Relaxed structures: P6/mmm SrAg5(0001) on P63/mmc GaSe(0001)

3 cells of SrAg5(0001) on 7 of GaSe(0001), with [01-10] along [5-4-10]; the film is strained by +0.8% and +0.8% in the plane and −0.5% along its normal. The learned potential PET-MAD placed the film on the substrate, for up to three pairs of terminations. DFT then relaxed up to 6 Å on each side of the interface, with the rest of the substrate held and the rest of the film rigid, and the same atoms of each slab alone.

The interface (45 Ag, 42 Ga, 42 Se and 9 Sr atoms), relaxed in r2SCAN+rVV10:
138
Lattice="-1.8787 9.7623 0 -7.515 -6.5082 0 0 0 48" pbc="T T F"
Se -7.516 -4.335 6.575
Se -5.637 -1.081 6.575
Se -1.88 -1.081 6.575
Se -7.516 2.173 6.575
Se -3.759 2.173 6.575
Se -5.637 5.427 6.575
Se -1.88 5.427 6.575
Ga -7.517 -2.167 7.739
Ga -3.76 -2.167 7.739
Ga -5.638 1.087 7.739
Ga -1.881 1.087 7.739
Ga -7.517 4.341 7.739
Ga -3.76 4.341 7.739
Ga -1.881 7.596 7.739
Ga -7.514 -2.17 10.179
Ga -3.756 -2.17 10.179
Ga -5.635 1.085 10.179
Ga -1.878 1.085 10.179
Ga -7.514 4.339 10.179
Ga -3.756 4.339 10.179
Ga -1.878 7.593 10.179
Se -7.515 -4.339 11.341
Se -5.636 -1.085 11.341
Se -1.879 -1.085 11.341
Se -7.515 2.169 11.341
Se -3.758 2.169 11.341
Se -5.636 5.423 11.341
Se -1.879 5.423 11.341
Se -7.515 -2.169 14.6
Se -3.758 -2.169 14.6
Se -5.636 1.085 14.6
Se -1.879 1.085 14.6
Se -7.515 4.339 14.6
Se -3.757 4.339 14.6
Se -1.879 7.593 14.6
Ga -7.515 -4.339 15.76
Ga -5.636 -1.085 15.76
Ga -1.879 -1.085 15.76
Ga -7.515 2.169 15.76
Ga -3.758 2.169 15.76
Ga -5.636 5.423 15.76
Ga -1.879 5.423 15.76
Ga -7.515 -4.339 18.193
Ga -5.636 -1.085 18.193
Ga -1.879 -1.085 18.193
Ga -7.515 2.169 18.193
Ga -3.758 2.169 18.193
Ga -5.636 5.423 18.193
Ga -1.879 5.423 18.193
Se -7.515 -2.169 19.352
Se -3.758 -2.169 19.352
Se -5.636 1.085 19.352
Se -1.879 1.085 19.352
Se -7.515 4.339 19.352
Se -3.757 4.339 19.352
Se -1.879 7.593 19.352
Se -7.515 -4.339 22.612
Se -5.636 -1.085 22.612
Se -1.879 -1.085 22.612
Se -7.515 2.169 22.612
Se -3.758 2.169 22.612
Se -5.636 5.423 22.612
Se -1.879 5.423 22.612
Ga -7.512 -2.166 23.775
Ga -3.758 -2.169 23.775
Ga -5.638 1.087 23.765
Ga -1.877 1.085 23.768
Ga -7.511 4.339 23.759
Ga -3.765 4.335 23.78
Ga -1.881 7.595 23.759
Ga -7.498 -2.168 26.228
Ga -3.762 -2.18 26.204
Ga -5.632 1.088 26.19
Ga -1.897 1.067 26.201
Ga -7.498 4.345 26.18
Ga -3.806 4.332 26.226
Ga -1.882 7.608 26.18
Se -7.517 -4.351 27.379
Se -5.629 -1.074 27.42
Se -1.874 -1.086 27.394
Se -7.522 2.166 27.378
Se -3.756 2.151 27.436
Se -1.896 5.43 27.364
Se -5.654 5.429 27.458
Ag -6.983 -1.666 30.128
Ag -1.315 -0.611 30.129
Ag -7.596 1.563 30.126
Ag -1.918 2.65 30.115
Ag -5.11 3.72 30.138
Ag -3.829 -2.788 30.154
Sr -4.457 0.481 30.332
Sr -6.345 -4.947 30.408
Sr -2.569 5.898 30.507
Ag -8.208 -2.778 32.421
Ag -5.402 -2.239 32.426
Ag -2.593 -1.682 32.428
Ag -7.26 -0.051 32.411
Ag -1.656 1.017 32.399
Ag -9.156 2.116 32.42
Ag -6.333 2.642 32.421
Ag -3.514 3.188 32.421
Ag -5.397 5.353 32.447
Ag -3.828 -2.768 34.713
Ag -6.975 -1.676 34.703
Ag -1.33 -0.602 34.704
Ag -7.59 1.565 34.705
Ag -1.939 2.64 34.701
Ag -5.091 3.719 34.711
Sr -6.335 -4.939 34.777
Sr -4.457 0.48 34.758
Sr -2.583 5.899 34.797
Ag -8.218 -2.774 36.999
Ag -5.398 -2.23 36.998
Ag -2.582 -1.689 36.999
Ag -7.276 -0.063 36.998
Ag -1.64 1.021 36.998
Ag -9.155 2.109 36.998
Ag -6.339 2.65 36.999
Ag -3.519 3.194 36.998
Ag -5.398 5.36 36.998
Ag -3.832 -2.771 39.244
Ag -6.96 -1.686 39.244
Ag -1.324 -0.602 39.244
Ag -7.59 1.568 39.244
Ag -1.954 2.653 39.244
Ag -5.082 3.737 39.244
Sr -6.335 -4.941 39.367
Sr -4.456 0.483 39.367
Sr -2.577 5.906 39.367
Ag -8.222 -2.77 41.482
Ag -5.403 -2.228 41.483
Ag -2.586 -1.686 41.482
Ag -7.281 -0.059 41.482
Ag -1.645 1.026 41.482
Ag -9.16 2.111 41.483
Ag -6.344 2.653 41.482
Ag -3.524 3.196 41.483
Ag -5.402 5.365 41.482

The strained slab of P6/mmm SrAg5(0001) alone (45 Ag and 9 Sr atoms), relaxed in r2SCAN+rVV10:
54
Lattice="-1.8787 9.7623 0 -7.515 -6.5082 0 0 0 25.6" pbc="T T F"
Ag -3.792 -2.785 7.135
Ag -7.007 -1.67 7.135
Ag -1.371 -0.586 7.135
Ag -7.55 1.554 7.135
Ag -1.914 2.639 7.135
Ag -5.128 3.753 7.135
Sr -6.339 -4.939 7.373
Sr -4.461 0.484 7.373
Sr -2.582 5.908 7.373
Ag -8.218 -2.77 9.422
Ag -5.4 -2.228 9.413
Ag -2.582 -1.685 9.422
Ag -7.279 -0.058 9.422
Ag -1.642 1.026 9.422
Ag -9.157 2.111 9.413
Ag -6.339 2.653 9.422
Ag -3.521 3.196 9.413
Ag -5.4 5.365 9.422
Sr -6.338 -4.94 11.745
Ag -3.816 -2.777 11.692
Ag -6.982 -1.681 11.692
Ag -1.346 -0.596 11.692
Sr -4.46 0.483 11.745
Ag -7.573 1.562 11.692
Ag -1.937 2.646 11.692
Ag -5.103 3.742 11.692
Sr -2.581 5.907 11.745
Ag -8.218 -2.772 13.966
Ag -5.397 -2.228 13.966
Ag -2.582 -1.687 13.966
Ag -7.276 -0.061 13.966
Ag -1.64 1.023 13.966
Ag -9.155 2.111 13.966
Ag -6.339 2.652 13.966
Ag -3.519 3.196 13.966
Ag -5.397 5.362 13.966
Ag -3.832 -2.768 16.212
Ag -6.96 -1.684 16.212
Ag -1.324 -0.599 16.212
Ag -7.59 1.57 16.212
Ag -1.954 2.655 16.212
Ag -5.081 3.739 16.212
Sr -6.334 -4.939 16.335
Sr -4.456 0.485 16.335
Sr -2.577 5.908 16.335
Ag -7.281 -0.057 18.45
Ag -1.645 1.028 18.45
Ag -5.402 5.367 18.45
Ag -8.222 -2.768 18.45
Ag -5.403 -2.226 18.451
Ag -2.586 -1.684 18.45
Ag -9.16 2.113 18.451
Ag -6.343 2.655 18.45
Ag -3.524 3.198 18.451

The interface (45 Ag, 42 Ga, 42 Se and 9 Sr atoms), relaxed in r2SCAN+rVV10:
138
Lattice="-1.8787 9.7623 0 -7.515 -6.5082 0 0 0 48" pbc="T T F"
Se -7.516 -4.335 6.567
Se -5.637 -1.081 6.567
Se -1.88 -1.081 6.567
Se -7.516 2.173 6.567
Se -3.759 2.173 6.567
Se -5.637 5.427 6.567
Se -1.88 5.427 6.567
Ga -7.517 -2.167 7.73
Ga -3.76 -2.167 7.73
Ga -5.638 1.087 7.73
Ga -1.881 1.087 7.73
Ga -7.517 4.341 7.73
Ga -3.76 4.341 7.73
Ga -1.881 7.596 7.73
Ga -7.514 -2.17 10.171
Ga -3.756 -2.17 10.171
Ga -5.635 1.085 10.171
Ga -1.878 1.085 10.171
Ga -7.514 4.339 10.171
Ga -3.756 4.339 10.171
Ga -1.878 7.593 10.171
Se -7.515 -4.339 11.332
Se -5.636 -1.085 11.332
Se -1.879 -1.085 11.332
Se -7.515 2.169 11.332
Se -3.758 2.169 11.332
Se -5.636 5.423 11.332
Se -1.879 5.423 11.332
Se -7.515 -2.169 14.592
Se -3.758 -2.169 14.592
Se -5.636 1.085 14.592
Se -1.879 1.085 14.592
Se -7.515 4.339 14.592
Se -3.757 4.339 14.592
Se -1.879 7.593 14.592
Ga -7.515 -4.339 15.752
Ga -5.636 -1.085 15.752
Ga -1.879 -1.085 15.752
Ga -7.515 2.169 15.752
Ga -3.758 2.169 15.752
Ga -5.636 5.423 15.752
Ga -1.879 5.423 15.752
Ga -7.515 -4.339 18.185
Ga -5.636 -1.085 18.185
Ga -1.879 -1.085 18.185
Ga -7.515 2.169 18.185
Ga -3.758 2.169 18.185
Ga -5.636 5.423 18.185
Ga -1.879 5.423 18.185
Se -7.515 -2.169 19.344
Se -3.758 -2.169 19.344
Se -5.636 1.085 19.344
Se -1.879 1.085 19.344
Se -7.515 4.339 19.344
Se -3.757 4.339 19.344
Se -1.879 7.593 19.344
Se -7.515 -4.339 22.604
Se -5.636 -1.085 22.604
Se -1.879 -1.085 22.604
Se -7.515 2.169 22.604
Se -3.758 2.169 22.604
Se -5.636 5.423 22.604
Se -1.879 5.423 22.604
Ga -7.517 -2.167 23.766
Ga -3.76 -2.171 23.756
Ga -5.636 1.088 23.755
Ga -1.878 1.085 23.759
Ga -7.513 4.34 23.755
Ga -3.757 4.34 23.771
Ga -1.88 7.59 23.763
Ga -7.534 -2.157 26.203
Ga -3.754 -2.177 26.184
Ga -5.627 1.092 26.181
Ga -1.877 1.089 26.191
Ga -7.513 4.346 26.182
Ga -3.743 4.344 26.212
Ga -1.884 7.567 26.196
Se -7.524 2.173 27.348
Se -7.503 -4.34 27.37
Se -5.635 -1.07 27.352
Se -1.883 -1.091 27.355
Se -3.752 2.168 27.383
Se -5.636 5.422 27.38
Se -1.88 5.423 27.418
Ag -7.265 -3.005 30.142
Ag -6.312 -0.299 30.123
Ag -0.669 0.809 30.148
Ag -8.175 1.898 30.112
Ag -5.36 2.422 30.15
Ag -2.564 2.982 30.137
Ag -4.45 5.15 30.111
Ag -3.506 7.875 30.106
Ag -4.448 -2.472 30.18
Sr -3.495 0.26 32.249
Sr -1.623 5.687 32.169
Sr -7.251 4.593 32.251
Ag -6.043 -1.902 32.386
Ag -6.619 1.317 32.367
Ag -0.992 2.428 32.385
Ag -4.137 3.543 32.377
Ag -4.698 6.767 32.373
Ag -2.248 8.925 32.362
Ag -7.258 -2.997 34.647
Ag -4.432 -2.454 34.628
Ag -6.314 -0.285 34.646
Ag -0.674 0.797 34.636
Ag -8.189 1.885 34.633
Ag -5.375 2.425 34.631
Ag -2.561 2.971 34.641
Ag -4.436 5.144 34.644
Ag -3.489 7.855 34.642
Ag -6 -1.912 36.916
Sr -3.495 0.259 36.916
Ag -6.626 1.343 36.916
Ag -0.99 2.427 36.916
Ag -4.121 3.512 36.916
Sr -7.252 4.598 36.916
Sr -1.616 5.682 36.916
Ag -4.747 6.766 36.916
Ag -2.242 8.935 36.916
Ag -7.255 -2.997 39.186
Ag -4.432 -2.455 39.186
Ag -6.317 -0.286 39.189
Ag -0.681 0.798 39.189
Ag -8.189 1.884 39.186
Ag -5.376 2.427 39.186
Ag -2.553 2.969 39.186
Ag -4.438 5.137 39.189
Ag -3.497 7.85 39.186
Sr -3.494 0.262 41.24
Sr -7.252 4.601 41.24
Sr -1.615 5.686 41.24
Ag -6.004 -1.909 41.479
Ag -6.626 1.35 41.478
Ag -0.99 2.434 41.478
Ag -4.125 3.515 41.479
Ag -4.747 6.773 41.478
Ag -2.247 8.938 41.479

The strained slab of P6/mmm SrAg5(0001) alone (45 Ag and 9 Sr atoms), relaxed in r2SCAN+rVV10:
54
Lattice="-1.8787 9.7623 0 -7.515 -6.5082 0 0 0 25.6" pbc="T T F"
Ag -7.251 -2.996 7.134
Ag -4.432 -2.454 7.146
Ag -6.312 -0.285 7.134
Ag -0.675 0.8 7.134
Ag -8.19 1.885 7.146
Ag -5.372 2.428 7.134
Ag -2.554 2.97 7.146
Ag -4.433 5.139 7.134
Ag -3.493 7.851 7.134
Sr -3.493 0.258 9.187
Sr -7.25 4.597 9.187
Sr -1.614 5.681 9.187
Ag -6.021 -1.904 9.368
Ag -6.601 1.334 9.368
Ag -0.965 2.419 9.368
Ag -4.142 3.52 9.368
Ag -4.722 6.758 9.368
Ag -2.264 8.943 9.368
Ag -7.249 -2.997 11.624
Ag -4.431 -2.454 11.616
Ag -6.31 -0.285 11.624
Ag -0.673 0.8 11.624
Ag -8.189 1.884 11.616
Ag -5.37 2.427 11.624
Ag -2.552 2.969 11.616
Ag -4.431 5.139 11.624
Ag -3.492 7.85 11.624
Ag -5.996 -1.913 13.889
Sr -3.49 0.257 13.889
Ag -6.622 1.341 13.888
Ag -0.986 2.426 13.888
Ag -4.117 3.51 13.889
Sr -7.248 4.596 13.889
Sr -1.612 5.681 13.889
Ag -4.743 6.765 13.888
Ag -2.238 8.934 13.889
Ag -7.25 -2.998 16.158
Ag -4.428 -2.456 16.159
Ag -6.313 -0.288 16.162
Ag -0.676 0.797 16.162
Ag -8.185 1.882 16.159
Ag -5.372 2.425 16.158
Ag -2.549 2.967 16.159
Ag -4.434 5.136 16.162
Ag -3.493 7.849 16.158
Sr -3.49 0.261 18.213
Sr -7.247 4.599 18.213
Sr -1.611 5.684 18.213
Ag -6 -1.91 18.451
Ag -6.622 1.348 18.45
Ag -0.985 2.433 18.45
Ag -4.121 3.513 18.451
Ag -4.743 6.771 18.45
Ag -2.243 8.937 18.451
